Relaxed structures: PbO on SbI3

In the stack, the two sheets are strained by up to about 3% to share a cell.

The stack (I30O30Pb30Sb10), relaxed in r2SCAN+rVV10:
100
Lattice="12.6759 0 0 6.338 18.6464 0 0 0 23.7521" pbc="T T F"
I 8.461 2.427 6.985
I 4.197 2.465 6.977
I 12.657 2.524 6.971
I 2.142 6.194 6.977
I 10.529 6.184 6.993
I 6.339 6.261 6.986
I 4.205 9.899 6.993
I 8.478 9.908 6.998
I 12.671 9.994 6.99
I 10.54 13.63 6.992
I 14.82 13.635 6.998
I 6.356 13.714 6.982
I 8.475 17.363 6.983
I 12.68 17.442 6.974
I 16.883 17.35 6.985
Sb 2.131 3.723 8.75
Sb 8.458 0.013 8.765
Sb 10.565 3.729 8.779
Sb 4.213 7.461 8.77
Sb 8.455 7.456 8.794
Sb 10.551 11.187 8.784
Sb 14.8 11.191 8.788
Sb 8.448 14.91 8.771
Sb 16.886 14.928 8.786
Sb 10.56 18.635 8.754
I 2.141 1.302 10.538
I 14.79 8.726 10.55
I 10.557 16.224 10.54
I 6.348 1.184 10.566
I 10.535 1.284 10.575
I 12.647 4.931 10.554
I 4.179 4.991 10.554
I 8.476 5.011 10.581
I 6.332 8.651 10.61
I 10.529 8.749 10.597
I 12.692 12.383 10.586
I 8.478 12.484 10.598
I 16.888 12.461 10.585
I 6.348 16.143 10.568
I 14.835 16.185 10.582
Pb 9.819 3.282 14.33
Pb 13.634 4.518 14.349
Pb 8.55 7.013 14.329
Pb 12.358 8.249 14.333
Pb 3.49 9.501 14.337
Pb 7.281 10.734 14.333
Pb 11.078 11.978 14.336
Pb 14.881 13.224 14.332
Pb 6.01 14.453 14.335
Pb 13.608 16.955 14.337
Pb 17.423 18.189 14.332
Pb 2.21 0.78 14.361
Pb 6.01 2.049 14.351
Pb 4.756 5.776 14.353
Pb 9.807 15.697 14.355
O 0.302 0.165 15.532
O 4.115 1.413 15.533
O 10.451 1.411 15.545
O 7.919 2.66 15.523
O 11.721 3.898 15.518
O 2.852 5.146 15.536
O 9.184 5.146 15.548
O 6.656 6.391 15.532
O 10.454 7.63 15.514
O 14.256 8.873 15.514
O 5.387 10.117 15.528
O 11.719 10.112 15.548
O 9.179 11.355 15.52
O 12.984 12.599 15.519
O 16.784 13.842 15.521
O 7.905 15.081 15.533
O 11.716 16.329 15.53
O 18.053 16.326 15.549
O 15.518 17.573 15.509
O 6.647 0.176 15.553
O 1.58 2.652 15.569
O 5.382 3.906 15.572
O 12.986 6.387 15.556
O 4.116 7.636 15.565
O 7.917 8.874 15.551
O 15.523 11.361 15.554
O 6.648 12.594 15.555
O 10.448 13.837 15.568
O 14.251 15.091 15.551
O 9.181 17.565 15.577
Pb 8.553 0.792 16.733
Pb 12.345 2.034 16.741
Pb 7.291 4.526 16.744
Pb 11.082 5.765 16.734
Pb 14.887 7.014 16.742
Pb 6.02 8.256 16.745
Pb 9.818 9.492 16.735
Pb 13.621 10.737 16.734
Pb 4.746 11.98 16.741
Pb 8.544 13.215 16.745
Pb 12.355 14.462 16.742
Pb 16.153 15.708 16.733
Pb 7.271 16.944 16.747
Pb 11.089 18.193 16.747
Pb 3.481 3.28 16.751
